Relaxed point defects in GeO2 (P41212)

Each is one defect in a periodic cell, named by the atoms that it adds and removes. Nearby atoms may have rearranged, and its site needn't be the most stable one. Unless it was free, the lattice is the bulk crystal's, which may come from another functional.

Ta in place of one Ge atom (Ge15O32Ta, charge -1), loosely relaxed in r2SCAN:
48
Lattice="-9.9604 0 0 0 -9.9604 0 -4.9802 -4.9802 7.1095" pbc="T T T"
Ta -8.283 -9.243 0.104
O -8.751 -5.928 0.228
O -4.098 -5.726 0.279
O -8.467 -1.194 0.262
O -4.122 -0.784 0.25
O -6.417 -9.292 0.587
O -3.588 -3.228 1.437
O -4.015 -8.253 1.475
O -8.606 -3.608 1.515
O -8.622 -8.235 1.683
Ge -3.522 -6.597 1.703
Ge -3.419 -1.476 1.696
Ge -8.33 -6.521 1.847
Ge -8.189 -1.931 1.837
O -1.691 -11.06 1.863
O -1.769 -6.365 1.905
O -6.618 -6.221 2.125
O -6.513 -1.835 2.328
O -9.088 -11.026 3.079
O -4.055 -11.057 3.303
Ge -10.796 -10.632 3.344
O -9.222 -6.026 3.269
O -4.117 -6.003 3.265
Ge -10.96 -5.713 3.36
O -11.072 -3.964 3.491
Ge -5.825 -5.788 3.642
Ge -5.768 -11.007 3.72
O -11.031 -8.915 3.719
O -6.194 -9.293 3.845
O -6.166 -4.124 4.029
O -11.197 -11.428 4.848
O -11.511 -6.452 4.884
O -6.307 -6.723 5.053
Ge -11.048 -13.191 5.151
Ge -11.634 -8.184 5.21
O -6.143 -11.678 5.298
Ge -6.627 -8.431 5.311
O -12.797 -13.504 5.536
O -13.322 -8.635 5.521
O -8.358 -8.592 5.59
Ge -6.469 -13.41 5.658
O -8.179 -13.523 5.992
O -5.234 -14.027 6.725
O -5.82 -8.929 6.801
O -10.882 -8.593 6.754
Ge -14.053 -9.204 7.026
Ge -9.646 -14.019 7.081
Ge -9.19 -8.976 7.095

Ta in place of one Ge atom (Ge15O32Ta, charge +1), relaxed in HSE06:
48
Lattice="-9.9604 0 0 0 -9.9604 0 -4.9802 -4.9802 7.1095" pbc="T T T"
Ta -9.152 -9.154 0.002
Ge -4.184 -9.095 0.039
O -8.831 -5.901 0.273
O -3.83 -5.811 0.277
O -3.886 -0.836 0.313
O -8.844 -0.975 0.384
O -8.619 -8.251 1.506
O -3.619 -8.295 1.489
O -8.58 -3.504 1.507
O -3.57 -3.332 1.489
Ge -3.323 -6.582 1.767
Ge -8.292 -6.523 1.825
Ge -3.341 -1.621 1.789
Ge -8.302 -1.82 1.86
O -6.611 -11.403 2.082
O -1.628 -11.263 2.057
O -6.575 -6.352 2.069
O -1.6 -6.374 2.061
O -9.103 -11.145 3.277
O -4.126 -11.089 3.284
O -9.084 -6.073 3.309
O -4.085 -6.03 3.255
Ge -10.807 -10.787 3.554
Ge -5.837 -10.816 3.552
Ge -10.81 -5.833 3.551
Ge -5.799 -5.824 3.556
O -11.017 -9.072 3.85
O -6.115 -9.104 3.817
O -11.053 -4.106 3.793
O -6.164 -4.122 3.83
O -11.335 -11.564 5.04
O -6.415 -11.589 5.027
O -11.346 -6.584 5.043
O -6.272 -6.611 5.051
Ge -6.795 -13.28 5.249
Ge -11.504 -13.282 5.281
Ge -11.561 -8.306 5.338
Ge -6.599 -8.322 5.316
O -13.23 -13.62 5.599
O -8.48 -13.556 5.602
O -13.275 -8.597 5.618
O -8.311 -8.55 5.617
O -5.951 -13.825 6.723
O -10.88 -13.819 6.833
O -5.818 -8.873 6.791
O -10.793 -8.813 6.828
Ge -14.075 -9.166 7.067
Ge -9.077 -9.077 7.107

Ta in place of one Ge atom (Ge15O32Ta, atomic moments summing to 0.7 μB), loosely relaxed in HSE06:
48
Lattice="-9.9604 0 0 0 -9.9604 0 -4.9802 -4.9802 7.1095" pbc="T T T"
Ta -9.029 -9.151 0.006
O -6.034 -8.702 0.026
Ge -4.337 -9.076 0.193
O -8.755 -5.905 0.199
O -3.902 -5.81 0.269
O -8.738 -0.986 0.381
O -3.996 -0.83 0.409
O -8.521 -3.537 1.445
O -8.611 -8.215 1.543
O -3.571 -3.348 1.469
O -3.638 -8.287 1.602
Ge -3.355 -6.565 1.762
Ge -8.278 -6.49 1.791
Ge -3.359 -1.643 1.827
Ge -8.286 -1.859 1.859
O -1.657 -11.211 2.028
O -1.618 -6.417 1.964
O -6.566 -6.306 2.081
O -6.595 -1.533 2.152
O -9.113 -5.953 3.223
O -4.092 -5.939 3.242
O -9.128 -11.245 3.274
O -4.127 -11.188 3.359
Ge -10.858 -5.709 3.409
O -11.303 -4.024 3.486
Ge -5.835 -10.908 3.624
Ge -10.829 -10.83 3.557
Ge -5.805 -5.783 3.571
O -6.103 -9.181 3.823
O -10.924 -9.087 3.811
O -6.268 -4.118 3.905
O -11.332 -6.534 4.907
O -11.41 -11.577 5.015
O -6.244 -6.646 5.036
O -6.435 -11.625 5.117
Ge -11.514 -8.249 5.235
Ge -11.347 -13.371 5.257
Ge -6.566 -8.354 5.301
Ge -6.822 -13.319 5.39
O -13.229 -8.573 5.535
O -13.17 -13.642 5.593
O -8.277 -8.563 5.614
O -8.5 -13.562 5.787
O -5.852 -13.891 6.76
O -5.749 -8.891 6.758
O -10.784 -8.719 6.766
Ge -13.995 -9.173 6.99
Ge -9.093 -9.069 7.086

Ta in place of one Ge atom (Ge15O32Ta, charge -1), loosely relaxed in HSE06:
48
Lattice="-9.9604 0 0 0 -9.9604 0 -4.9802 -4.9802 7.1095" pbc="T T T"
Ta -8.275 -9.245 0.098
O -8.757 -5.922 0.238
O -4.089 -5.704 0.288
O -8.468 -1.174 0.278
O -4.117 -0.763 0.253
O -6.421 -9.284 0.561
O -3.577 -3.204 1.415
O -4.035 -8.229 1.461
O -8.619 -3.595 1.51
O -8.623 -8.237 1.664
Ge -3.534 -6.584 1.702
Ge -3.421 -1.463 1.689
Ge -8.339 -6.529 1.845
Ge -8.2 -1.929 1.839
O -1.702 -11.055 1.878
O -1.789 -6.36 1.918
O -6.64 -6.221 2.138
O -6.536 -1.834 2.342
O -9.104 -11.031 3.07
O -4.07 -11.058 3.284
O -9.24 -6.034 3.251
O -4.136 -5.993 3.254
Ge -10.801 -10.642 3.351
Ge -10.968 -5.724 3.363
O -11.055 -3.984 3.516
Ge -5.836 -5.789 3.642
Ge -5.772 -11.013 3.718
O -11.032 -8.935 3.74
O -6.198 -9.307 3.851
O -6.186 -4.138 4.037
O -11.184 -11.449 4.843
O -11.511 -6.469 4.877
O -6.3 -6.736 5.041
Ge -11.051 -13.201 5.159
Ge -11.631 -8.192 5.218
O -6.13 -11.689 5.287
Ge -6.618 -8.435 5.305
O -13.307 -8.642 5.542
O -12.782 -13.509 5.553
O -8.34 -8.594 5.593
Ge -6.451 -13.412 5.662
O -8.15 -13.517 6.011
O -5.214 -14.023 6.718
O -10.859 -8.585 6.745
O -5.808 -8.932 6.785
Ge -14.052 -9.206 7.032
Ge -9.632 -14.007 7.071
Ge -9.176 -8.965 7.089

P in place of one Ge atom (Ge15O32P, charge -1), loosely relaxed in r2SCAN:
48
Lattice="-9.9604 0 0 0 -9.9604 0 -4.9802 -4.9802 7.1095" pbc="T T T"
O -8.693 -0.505 0.009
Ge -3.813 -9.13 0.127
Ge -4.181 -4.278 0.098
O -8.851 -5.675 0.275
O -3.892 -5.981 0.425
O -3.755 -0.945 0.373
O -8.462 -8.295 1.079
O -8.654 -3.032 1.359
Ge -8.262 -1.312 1.522
Ge -8.281 -6.631 1.632
O -3.669 -3.461 1.572
O -3.81 -8.44 1.82
O -6.543 -11.231 1.92
Ge -3.358 -1.745 1.877
Ge -3.434 -6.741 1.97
O -6.597 -6.292 2.034
O -1.705 -6.461 2.178
O -1.631 -1.535 2.184
O -9.022 -10.741 3.018
O -9.077 -6.318 3.172
O -4.188 -11.219 3.367
O -4.211 -6.051 3.408
Ge -10.704 -10.813 3.537
Ge -5.905 -10.838 3.518
Ge -10.754 -5.92 3.575
Ge -5.946 -5.817 3.613
O -11.152 -9.133 3.842
O -6.146 -9.113 3.842
O -10.989 -4.202 3.81
O -6.248 -4.114 3.934
O -6.646 -11.58 4.941
O -6.578 -6.648 5.034
O -10.868 -11.623 5.082
O -11.147 -6.669 5.128
O -8.817 -13.659 5.344
Ge -7.051 -13.272 5.3
Ge -6.744 -8.377 5.324
Ge -10.98 -13.373 5.415
Ge -11.562 -8.363 5.367
O -13.314 -8.485 5.581
O -12.798 -13.492 5.686
O -8.427 -8.766 5.673
P -13.917 -13.863 6.712
O -5.895 -8.795 6.81
O -10.88 -8.969 6.879
O -10.587 -13.877 7.049
O -6.979 -13.675 7.014
Ge -14.122 -8.953 7.073

P in place of one Ge atom (Ge15O32P, atomic moments summing to 0.7 μB), loosely relaxed in r2SCAN:
48
Lattice="-9.9604 0 0 0 -9.9604 0 -4.9802 -4.9802 7.1095" pbc="T T T"
Ge -3.756 -9.141 0.088
Ge -4.182 -4.267 0.057
O -8.7 -0.534 0.139
O -8.879 -5.723 0.264
O -3.727 -0.949 0.324
O -3.886 -5.974 0.373
O -8.508 -8.27 1.225
O -8.708 -3.132 1.389
O -3.665 -3.463 1.538
Ge -8.296 -1.449 1.647
O -3.705 -8.431 1.749
Ge -8.298 -6.537 1.699
Ge -3.345 -1.752 1.832
O -6.573 -11.269 1.923
Ge -3.397 -6.718 1.911
O -6.598 -6.295 2.031
O -1.671 -6.415 2.136
O -1.624 -1.529 2.167
O -9.061 -10.79 3.087
O -9.095 -6.237 3.225
O -4.171 -11.191 3.316
O -4.177 -6.077 3.371
Ge -5.88 -10.809 3.487
Ge -10.768 -10.796 3.556
Ge -10.801 -5.893 3.587
Ge -5.902 -5.826 3.598
O -11.182 -9.112 3.84
O -6.147 -9.09 3.8
O -11.078 -4.178 3.846
O -6.193 -4.111 3.895
O -6.633 -11.566 4.899
O -6.548 -6.638 5.021
O -10.963 -11.603 5.105
O -11.204 -6.649 5.129
Ge -7.057 -13.254 5.207
O -8.831 -13.6 5.332
Ge -6.759 -8.367 5.288
Ge -10.916 -13.344 5.422
Ge -11.588 -8.35 5.373
O -8.447 -8.738 5.627
O -13.34 -8.475 5.599
O -12.829 -13.502 5.818
O -5.934 -8.827 6.781
O -6.879 -13.745 6.885
O -10.888 -8.963 6.87
P -13.724 -13.939 6.951
O -10.562 -13.888 7.045
Ge -14.17 -8.999 7.051

P in place of one Ge atom (Ge39O80P, charge +1), relaxed in r2SCAN:
120
Lattice="4.9802 9.9604 -7.1095 4.9802 9.9604 7.1095 9.9604 -4.9802 -7.1095" pbc="T T T"
O 13.342 3.609 -12.154
O 15.81 8.799 -10.982
Ge 14.084 4.187 -10.663
O 13.793 5.902 -10.393
O 13.624 3.396 -9.16
O 13.586 8.38 -9.168
O 8.616 8.371 -9.145
Ge 8.339 6.647 -8.878
Ge 13.3 6.662 -8.878
O 11.601 1.448 -8.625
O 11.578 6.401 -8.597
O 16.545 11.335 -8.618
O 9.087 1.181 -7.391
O 9.092 6.121 -7.373
O 14.075 6.122 -7.39
O 14.081 11.094 -7.392
O 9.181 11.088 -7.335
Ge 10.811 0.945 -7.136
Ge 10.817 5.856 -7.103
Ge 10.917 10.817 -7.085
Ge 15.799 10.812 -7.105
O 11.085 -0.789 -6.887
O 11.092 4.133 -6.836
O 11.158 9.094 -6.817
O 16.07 9.092 -6.821
O 6.153 9.413 -6.794
O 6.337 11.67 -5.846
O 6.3 6.782 -5.686
O 6.357 1.671 -5.624
O 11.357 1.655 -5.618
O 11.351 6.604 -5.596
O 11.412 11.598 -5.59
O 16.326 11.569 -5.599
Ge 11.608 -1.531 -5.394
Ge 6.635 3.386 -5.323
Ge 11.629 3.38 -5.336
Ge 11.647 8.318 -5.311
Ge 16.603 8.324 -5.326
Ge 6.642 8.452 -5.328
Ge 11.638 13.331 -5.335
Ge 16.598 13.287 -5.313
O 8.355 -1.333 -5.072
O 8.357 3.652 -5.053
O 13.351 3.652 -5.065
O 8.362 8.678 -5.08
O 13.354 13.619 -5.057
O 13.365 8.57 -5.004
O 5.86 9.003 -3.865
O 10.834 13.846 -3.852
O 5.871 -1.085 -3.831
O 5.864 3.894 -3.819
O 10.863 3.896 -3.836
O 10.856 8.861 -3.83
O 15.857 8.851 -3.814
O 15.838 13.846 -3.823
Ge 9.114 -0.826 -3.566
Ge 14.137 4.121 -3.562
Ge 9.142 4.165 -3.56
Ge 9.141 9.157 -3.559
Ge 9.114 14.102 -3.577
Ge 14.117 14.13 -3.553
Ge 4.138 4.146 -3.542
Ge 14.143 9.137 -3.529
O 8.884 0.899 -3.292
O 3.875 5.864 -3.264
O 8.891 5.89 -3.283
O 8.847 10.872 -3.285
O 13.845 10.851 -3.26
O 13.847 15.85 -3.269
O 3.827 0.875 -3.244
O 13.974 5.857 -3.243
O 8.619 3.391 -2.064
O 13.568 3.37 -2.073
O 8.604 8.378 -2.073
O 8.58 13.35 -2.077
O 13.562 13.361 -2.068
O 3.601 3.37 -2.037
O 13.669 8.355 -2.008
Ge 8.361 1.669 -1.792
Ge 13.436 6.634 -1.773
Ge 3.37 6.659 -1.774
Ge 8.363 6.654 -1.785
Ge 8.317 11.63 -1.78
Ge 13.29 11.644 -1.784
Ge 8.3 16.587 -1.807
Ge 3.461 1.652 -1.72
O 6.637 1.393 -1.502
O 6.648 6.372 -1.496
O 6.598 11.355 -1.5
O 11.573 11.359 -1.507
O 11.586 16.395 -1.503
O 11.763 6.307 -1.416
O 1.722 1.35 -1.265
O 4.141 6.114 -0.286
O 9.172 6.14 -0.305
O 14.404 6.137 -0.316
O 9.087 11.108 -0.283
O 9.076 16.085 -0.305
P 0.953 0.941 -0.002
Ge 5.863 5.841 -0.01
Ge 10.869 5.826 0.029
Ge 5.836 10.827 0.001
Ge 10.807 10.845 -0.002
Ge 10.798 15.854 -0.025
O 6.117 4.117 0.271
O 11.108 4.104 0.297
O 6.111 9.105 0.28
O 11.079 9.123 0.279
O 11.1 14.154 0.305
O 6.399 6.605 1.485
O 11.403 6.623 1.504
O 6.367 11.585 1.504
Ge 6.655 8.328 1.765
Ge 11.61 8.356 1.773
O 3.366 3.59 2.028
O 8.374 8.613 2.054
O 8.364 13.567 2.07
O 5.894 8.818 3.28
Ge 9.127 9.117 3.563
O 3.845 5.862 3.8

P in place of one Ge atom (Ge15O32P, charge +1), relaxed in HSE06:
48
Lattice="-9.9604 0 0 0 -9.9604 0 -4.9802 -4.9802 7.1095" pbc="T T T"
Ge -4.027 -9.182 0.038
P -9.033 -9.036 0
Ge -4.186 -4.184 0
O -3.905 -5.898 0.278
O -8.857 -5.727 0.261
O -3.831 -0.939 0.296
O -8.827 -0.554 0.352
O -8.647 -8.242 1.249
O -8.689 -3.187 1.423
O -3.503 -8.385 1.502
O -3.649 -3.431 1.497
Ge -8.347 -6.52 1.721
Ge -3.341 -6.653 1.76
Ge -3.351 -1.729 1.788
Ge -8.355 -1.525 1.81
O -6.637 -6.391 2.045
O -1.635 -6.337 2.047
O -1.641 -11.404 2.089
O -6.642 -11.284 2.068
O -9.129 -6.146 3.232
O -4.129 -11.116 3.258
O -9.148 -10.979 3.275
O -4.131 -6.185 3.256
Ge -5.833 -5.894 3.535
Ge -10.879 -10.815 3.573
Ge -5.826 -10.804 3.556
Ge -10.841 -5.863 3.553
O -6.144 -9.106 3.848
O -6.002 -4.162 3.83
O -11.173 -9.112 3.85
O -11.125 -4.15 3.874
O -6.296 -11.621 5.046
O -6.417 -6.619 5.021
O -11.37 -11.621 5.064
O -11.313 -6.617 5.061
Ge -6.502 -13.335 5.3
Ge -11.635 -8.322 5.348
Ge -6.71 -8.328 5.321
Ge -11.499 -13.331 5.386
O -8.412 -8.623 5.614
O -13.367 -8.481 5.609
O -8.163 -13.669 5.688
O -13.221 -13.636 5.856
O -10.708 -13.837 6.848
O -5.531 -13.807 6.757
O -10.882 -8.888 6.829
O -5.923 -8.811 6.814
Ge -14.165 -9.007 7.071

P in place of one Ge atom (Ge15O32P, atomic moments summing to 0.8 μB), relaxed in HSE06:
48
Lattice="-9.9604 0 0 0 -9.9604 0 -4.9802 -4.9802 7.1095" pbc="T T T"
O -0.557 -8.792 0.097
P -9.055 -9.047 0.184
O -3.855 -5.861 0.241
O -8.9 -5.766 0.27
O -3.786 -0.89 0.275
O -8.728 -0.583 0.41
O -8.437 -8.293 1.386
O -8.688 -3.235 1.425
O -3.544 -8.35 1.472
O -3.632 -3.391 1.458
Ge -3.338 -6.628 1.734
Ge -8.327 -6.536 1.729
Ge -3.343 -1.688 1.77
Ge -8.318 -1.583 1.841
O -6.611 -6.382 1.965
O -1.633 -6.322 2.047
O -6.608 -11.315 2.068
O -1.625 -1.493 2.099
O -9.131 -6.096 3.221
O -4.133 -6.109 3.212
O -9.138 -11.062 3.307
O -4.111 -11.111 3.255
Ge -5.848 -5.78 3.439
Ge -10.869 -10.892 3.593
Ge -5.822 -10.836 3.576
Ge -10.846 -5.849 3.554
O -6.223 -4.079 3.56
O -11.155 -9.179 3.845
O -6.095 -9.108 3.811
O -11.231 -4.169 3.925
O -6.39 -6.574 4.923
O -6.372 -11.628 5.024
O -11.3 -6.661 5.037
O -11.414 -11.66 5.087
Ge -6.661 -8.28 5.249
Ge -6.501 -13.419 5.278
Ge -11.615 -8.363 5.325
Ge -11.608 -13.364 5.455
O -8.29 -13.581 5.607
O -8.367 -8.573 5.571
O -13.341 -8.531 5.608
O -13.322 -13.617 5.97
O -10.836 -8.897 6.8
O -5.902 -8.761 6.765
O -10.768 -13.885 6.884
Ge -9.026 -14.115 7.09
Ge -9.11 -9.131 7.066
Ge -14.163 -9.039 7.067

P in place of one Ge atom (Ge15O32P, charge -1), loosely relaxed in HSE06:
48
Lattice="-9.9604 0 0 0 -9.9604 0 -4.9802 -4.9802 7.1095" pbc="T T T"
O -8.681 -0.487 0.018
Ge -3.809 -9.129 0.13
Ge -4.176 -4.27 0.096
O -8.846 -5.662 0.286
O -3.889 -5.963 0.434
O -3.752 -0.936 0.383
O -8.457 -8.281 1.067
O -8.659 -3.016 1.348
Ge -8.267 -1.305 1.521
Ge -8.285 -6.627 1.632
O -3.67 -3.446 1.558
O -3.802 -8.423 1.808
O -6.559 -11.229 1.931
Ge -3.363 -1.738 1.876
Ge -3.437 -6.734 1.967
O -6.61 -6.295 2.044
O -1.717 -6.451 2.191
O -1.645 -1.541 2.2
O -9.04 -10.734 3.002
O -9.091 -6.326 3.161
O -4.197 -11.223 3.359
O -4.22 -6.052 3.398
Ge -10.71 -10.821 3.539
Ge -5.906 -10.845 3.516
Ge -10.755 -5.926 3.577
Ge -5.947 -5.824 3.61
O -10.982 -4.217 3.83
O -11.159 -9.152 3.857
O -6.144 -9.131 3.857
O -6.247 -4.13 3.94
O -6.64 -11.593 4.929
O -6.571 -6.661 5.021
O -10.864 -11.636 5.073
O -11.146 -6.684 5.118
Ge -7.049 -13.275 5.288
Ge -6.737 -8.38 5.325
O -8.806 -13.655 5.356
Ge -10.984 -13.375 5.418
Ge -11.561 -8.369 5.369
O -13.303 -8.487 5.595
O -12.795 -13.493 5.702
O -8.412 -8.766 5.682
P -13.925 -13.855 6.714
O -5.881 -8.795 6.799
O -10.867 -8.97 6.869
O -10.574 -13.872 7.04
O -6.988 -13.677 6.993
Ge -14.117 -8.949 7.077
